Relaxed point defects in Zn3InLiS5 (C2)

Each is one defect in a periodic cell, named by the atoms that it adds and removes. Nearby atoms may have rearranged, and its site needn't be the most stable one. Unless it was free, the lattice is the bulk crystal's, which may come from another functional.

P in place of one S atom (In6Li6PS29Zn18, charge +1), relaxed in r2SCAN+rVV10:
60
Lattice="6.1012 -8.2144 -0.0009 6.1012 8.2144 -0.0009 -0.0443 0 12.2575" pbc="T T T"
Zn 4.188 -1.424 0.571
Zn 4.228 4.17 0.638
Zn 10.268 1.424 0.65
S 2.429 -2.816 1.185
S 8.553 -0.033 1.181
S 2.507 2.712 1.209
In 6.64 -4.203 1.937
In 6.615 1.283 1.944
In 6.749 6.937 1.901
S 4.758 -0.256 2.439
S 4.782 5.555 2.421
S 4.696 -5.572 2.539
Li 9.102 -1.262 3.142
Li 3.162 1.356 3.087
Li 8.988 4.14 3.178
S 7.311 -2.707 3.754
S 1.233 0.136 3.8
P 6.723 2.582 4.074
Zn 5.626 4.647 4.313
Zn 5.42 -6.868 4.376
Zn 5.396 -1.437 4.369
S 4.596 2.54 4.646
S 3.579 -2.714 4.938
S 9.707 0.089 4.936
Zn 1.911 -1.261 5.595
Zn 7.528 -3.789 5.73
Zn 7.903 1.316 5.683
S 6.052 -5.445 6.131
S 6.168 -0.189 6.195
S 6.135 5.688 6.23
Zn 4.148 -4.114 6.681
Zn 10.315 -1.254 6.685
Zn 4.46 1.294 6.669
S 8.64 -2.733 7.348
S 2.533 0.186 7.255
S 8.522 2.768 7.37
Zn 6.776 -6.851 7.873
Zn 6.737 4.093 7.857
Zn 6.768 -1.522 7.973
S 4.887 2.779 8.418
S 4.841 -2.729 8.463
S 10.979 0.115 8.47
Li 3.001 -1.313 9.045
Li 9.089 1.376 9.153
Li 3.049 4.081 9.15
S 7.346 5.405 9.735
S 7.363 -5.568 9.752
S 7.349 -0.142 9.767
In 5.407 -4.212 10.298
In 5.434 1.299 10.281
In 5.445 6.829 10.299
S 3.523 -0.064 11.05
S 9.655 -2.767 11.066
S 9.591 2.691 11.089
Zn 7.915 -1.347 11.634
Zn 1.855 1.441 11.616
Zn 7.861 4.153 11.59
S 6.039 -8.047 12.23
S 6.045 -2.707 12.237
S 6.008 2.81 12.234

P in place of one S atom (In6Li6PS29Zn18, charge +3), loosely relaxed in r2SCAN+rVV10:
60
Lattice="6.1012 -8.2144 -0.0009 6.1012 8.2144 -0.0009 -0.0443 0 12.2575" pbc="T T T"
S 6.069 2.744 0.103
Zn 4.112 -1.477 0.427
Zn 10.287 1.444 0.641
Zn 4.219 4.142 0.615
S 2.39 -2.838 1.157
S 8.589 -0.038 1.189
S 2.509 2.702 1.172
In 6.666 -4.195 1.853
In 6.754 6.939 1.893
In 6.56 1.069 1.975
S 4.578 -0.304 2.32
S 4.807 5.508 2.422
S 4.762 -5.576 2.517
Li 3.106 -4.019 3.044
Li 3.081 1.363 3.038
Li 9.115 -1.267 3.126
S 7.271 -2.673 3.684
S 1.226 0.121 3.802
Zn 5.237 -1.561 4.132
Zn 5.478 -6.825 4.355
P 6.464 1.751 4.517
Zn 5.225 4.72 4.456
S 4.495 2.569 4.669
S 3.514 -2.785 4.938
S 9.729 0.142 4.921
Zn 1.893 -1.27 5.55
Zn 7.457 -3.731 5.664
S 6.096 0.015 5.714
Zn 8.409 1.669 5.87
S 6.074 -5.429 6.134
S 6.132 5.664 6.227
Zn 4.277 -4.018 6.709
Zn 10.367 -1.183 6.704
Zn 4.322 1.304 6.775
S 8.671 -2.701 7.245
S 2.485 0.118 7.264
S 8.649 2.967 7.598
Zn 6.787 -6.829 7.892
Zn 6.711 4.147 7.917
Zn 6.969 -1.626 8.232
S 4.929 -2.586 8.435
S 4.935 2.752 8.44
S 11.002 0.13 8.484
Li 2.967 -1.344 9.045
Li 3.08 4.092 9.098
Li 9.177 1.393 9.228
S 7.373 -5.522 9.724
S 7.412 -0.063 9.8
S 7.324 5.398 9.785
In 5.41 -4.177 10.265
In 5.441 6.841 10.326
In 5.429 1.293 10.354
S 9.663 -2.787 11.049
S 3.482 -0.055 10.975
S 9.622 2.731 11.104
Zn 7.952 -1.355 11.647
Zn 1.827 1.449 11.58
Zn 7.831 4.099 11.603
S 6.033 -8.041 12.233
S 6.044 -2.666 12.192

P in place of one S atom (In6Li6PS29Zn18, atomic moments summing to 0.5 μB), loosely relaxed in r2SCAN+rVV10:
60
Lattice="6.1012 -8.2144 -0.0009 6.1012 8.2144 -0.0009 -0.0443 0 12.2575" pbc="T T T"
Zn 4.212 -1.334 0.63
Zn 10.318 1.4 0.639
Zn 4.223 4.157 0.632
S 8.594 -0.054 1.145
S 2.477 -2.796 1.181
S 2.502 2.692 1.178
In 6.706 -4.161 1.958
In 6.714 1.334 1.952
In 6.694 6.811 1.97
S 4.807 -5.615 2.519
S 4.808 -0.134 2.489
S 4.763 5.411 2.488
Li 3.134 -4.046 3.116
Li 9.11 -1.318 3.129
Li 3.075 1.383 3.129
S 7.281 -2.691 3.803
S 1.222 0.049 3.808
P 7.2 2.748 3.922
Zn 5.456 -6.893 4.426
Zn 5.418 -1.393 4.398
Zn 5.422 4.168 4.392
S 3.608 -2.697 4.946
S 9.76 0.018 4.947
S 3.631 2.816 4.91
Zn 7.951 -4.086 5.592
Zn 1.842 -1.355 5.611
Zn 8.045 1.387 5.628
S 6.092 -5.433 6.127
S 6.1 0.065 6.095
S 6.08 5.547 6.164
Zn 4.22 1.393 6.628
Zn 4.216 -4.111 6.668
Zn 10.317 -1.363 6.696
S 8.532 -2.684 7.326
S 2.455 0.068 7.317
S 8.573 2.781 7.393
Zn 6.73 -6.877 7.845
Zn 6.719 -1.392 7.82
Zn 6.734 4.063 7.838
S 4.856 -2.678 8.436
S 4.856 2.784 8.428
S 10.962 0.06 8.466
Li 9.105 -4.099 9.103
Li 2.996 -1.354 9.102
Li 9.109 1.365 9.163
S 7.345 -5.588 9.742
S 7.329 -0.123 9.731
S 7.346 5.362 9.741
In 5.441 -4.153 10.276
In 5.43 1.319 10.276
In 5.449 6.793 10.293
S 9.643 -2.788 11.055
S 3.533 -0.054 11.061
S 9.65 2.701 11.085
Zn 7.914 -1.337 11.596
Zn 1.824 1.416 11.609
Zn 7.903 4.138 11.602
S 6.03 2.814 12.227
S 6.056 -8.133 12.254
S 6.041 -2.673 12.251

P in place of one S atom (In6Li6PS29Zn18, charge +2, atomic moments summing to 0.6 μB), loosely relaxed in r2SCAN+rVV10:
60
Lattice="6.1012 -8.2144 -0.0009 6.1012 8.2144 -0.0009 -0.0443 0 12.2575" pbc="T T T"
Zn 4.177 -1.434 0.541
Zn 10.271 1.429 0.633
Zn 4.216 4.144 0.621
S 2.427 -2.82 1.183
S 8.571 -0.045 1.174
S 2.501 2.705 1.201
In 6.645 -4.198 1.914
In 6.599 1.207 1.897
In 6.754 6.939 1.891
S 4.725 -0.272 2.43
S 4.821 5.492 2.433
S 4.721 -5.583 2.524
Li 3.113 1.328 3.047
Li 3.024 -4.033 3.136
Li 9.122 -1.297 3.125
S 7.308 -2.706 3.745
S 1.212 0.126 3.806
P 6.609 2.487 4.11
Zn 5.39 -1.453 4.337
Zn 5.419 -6.856 4.375
Zn 5.479 4.674 4.415
S 4.552 2.506 4.638
S 3.575 -2.707 4.946
S 9.689 0.094 4.919
Zn 1.908 -1.253 5.585
Zn 7.5 -3.789 5.719
Zn 7.968 1.289 5.813
S 6.039 -5.447 6.135
S 6.157 -0.149 6.156
S 6.133 5.693 6.262
Zn 4.174 -4.091 6.685
Zn 10.294 -1.242 6.701
Zn 4.432 1.284 6.758
S 8.627 -2.731 7.328
S 2.511 0.18 7.259
S 8.523 2.809 7.384
Zn 6.764 -6.837 7.887
Zn 6.722 4.107 7.908
Zn 6.777 -1.504 7.963
S 4.884 2.787 8.446
S 4.847 -2.702 8.451
S 10.977 0.114 8.467
Li 2.992 -1.314 9.052
Li 9.1 1.378 9.165
Li 3.033 4.096 9.152
S 7.359 -5.558 9.748
S 7.352 -0.127 9.754
S 7.344 5.408 9.755
In 5.411 -4.191 10.289
In 5.432 1.284 10.301
In 5.436 6.83 10.302
S 3.511 -0.061 11.042
S 9.654 -2.771 11.072
S 9.601 2.703 11.078
Zn 7.916 -1.346 11.617
Zn 1.842 1.441 11.606
Zn 7.868 4.142 11.595
S 6.034 -8.053 12.227
S 6.047 -2.694 12.227
S 6.017 2.796 12.254

P in place of one S atom (In12Li12PS59Zn36, charge -1), relaxed in r2SCAN+rVV10:
120
Lattice="12.2024 5.4763 -0.0017 -6.0569 2.7381 -12.2566 -6.1012 13.6907 0.0009" pbc="T T T"
S 0.04 5.551 -12.252
S -6.057 8.299 -12.255
S 0.045 16.512 -12.254
S -6.055 2.82 -12.247
S 0.047 11.024 -12.247
Zn -1.804 6.894 -11.61
Zn -7.928 9.634 -11.614
Zn 4.279 9.653 -11.625
Zn -1.816 12.371 -11.614
Zn -7.917 15.121 -11.613
Zn -1.86 17.83 -11.597
S -3.546 5.433 -11.075
S 2.557 8.203 -11.114
S -3.558 10.928 -11.074
S -9.635 13.641 -11.084
S 2.544 13.656 -11.074
S -3.565 16.371 -11.086
In -5.434 6.808 -10.291
In 0.641 9.503 -10.268
In -5.451 12.304 -10.287
In 0.648 15.025 -10.285
In 0.686 20.49 -10.286
In -5.397 17.828 -10.141
S -7.329 16.306 -9.766
S -1.208 19.048 -9.756
S -1.298 8.121 -9.739
S -7.343 10.846 -9.747
S 4.871 10.847 -9.746
S -1.243 13.578 -9.74
Li 3.207 6.943 -9.167
Li -2.966 4.121 -9.114
Li -3.024 9.621 -9.112
Li 3.094 12.33 -9.12
Li -3.005 15.099 -9.113
Li 3.098 17.818 -9.116
P 1.367 5.666 -8.414
S -4.868 8.275 -8.442
S 7.361 8.278 -8.448
S 1.246 10.992 -8.448
S -4.862 13.753 -8.436
S 1.245 16.483 -8.442
Zn -0.557 6.746 -7.856
Zn -6.733 9.555 -7.841
Zn 5.498 9.565 -7.828
Zn -0.617 12.278 -7.843
Zn -6.732 15.069 -7.846
Zn -0.641 17.761 -7.832
S -2.461 5.55 -7.323
S 3.687 8.294 -7.308
S -2.446 11.011 -7.316
S -8.54 13.748 -7.327
S 3.655 13.741 -7.328
S -2.432 16.47 -7.301
Zn 1.882 4.2 -6.726
Zn 7.992 6.857 -6.656
Zn -4.217 12.339 -6.652
Zn 1.883 15.067 -6.653
Zn -4.207 6.864 -6.645
Zn 1.877 9.574 -6.648
S 0.027 2.786 -6.115
S 6.12 5.528 -6.129
S 0 8.281 -6.114
S -6.092 11.002 -6.126
S 6.123 11.016 -6.114
S 0.022 13.726 -6.13
Zn -1.845 4.118 -5.631
Zn 4.228 6.844 -5.597
Zn -1.848 9.597 -5.589
Zn 4.238 12.327 -5.598
Zn -1.852 15.064 -5.598
Zn 4.239 17.816 -5.6
S 2.497 5.517 -4.877
S -3.632 8.282 -4.915
S 8.58 8.272 -4.93
S 2.475 11.002 -4.922
S -3.627 13.737 -4.918
S 2.475 16.48 -4.926
Zn 0.681 6.818 -4.445
Zn -5.452 9.558 -4.409
Zn 6.766 9.555 -4.412
Zn 0.658 12.288 -4.411
Zn -5.443 15.038 -4.423
Zn 0.653 17.771 -4.415
S -1.2 5.539 -3.827
S 4.905 8.27 -3.81
S -1.217 11.02 -3.795
S -7.308 13.742 -3.802
S 4.886 13.744 -3.807
S -1.199 16.471 -3.812
Li 3.058 4.108 -3.117
Li -3.054 6.86 -3.143
Li 9.144 6.869 -3.139
Li 3.045 9.59 -3.14
Li -3.069 12.341 -3.127
Li 3.036 15.078 -3.128
S 1.281 2.624 -2.506
S 7.382 5.371 -2.516
S 1.281 8.099 -2.506
S -4.83 10.842 -2.502
S 7.384 10.846 -2.502
S 1.28 13.572 -2.513
In -0.604 4.086 -1.984
In 5.487 6.812 -1.965
In -0.611 9.545 -1.967
In 5.484 12.284 -1.961
In 5.476 17.763 -1.953
In -0.605 15.031 -1.95
S 3.594 5.44 -1.175
S -2.507 8.168 -1.183
S 9.705 8.196 -1.19
S 3.599 10.897 -1.188
S -2.51 13.65 -1.185
S 3.588 16.387 -1.17
Zn 1.871 1.417 -0.639
Zn 7.941 4.142 -0.641
Zn 1.874 6.9 -0.637
Zn -4.232 9.628 -0.64
Zn 7.963 9.628 -0.635
Zn 1.884 12.38 -0.637
S 0.006 11.037 -0.008
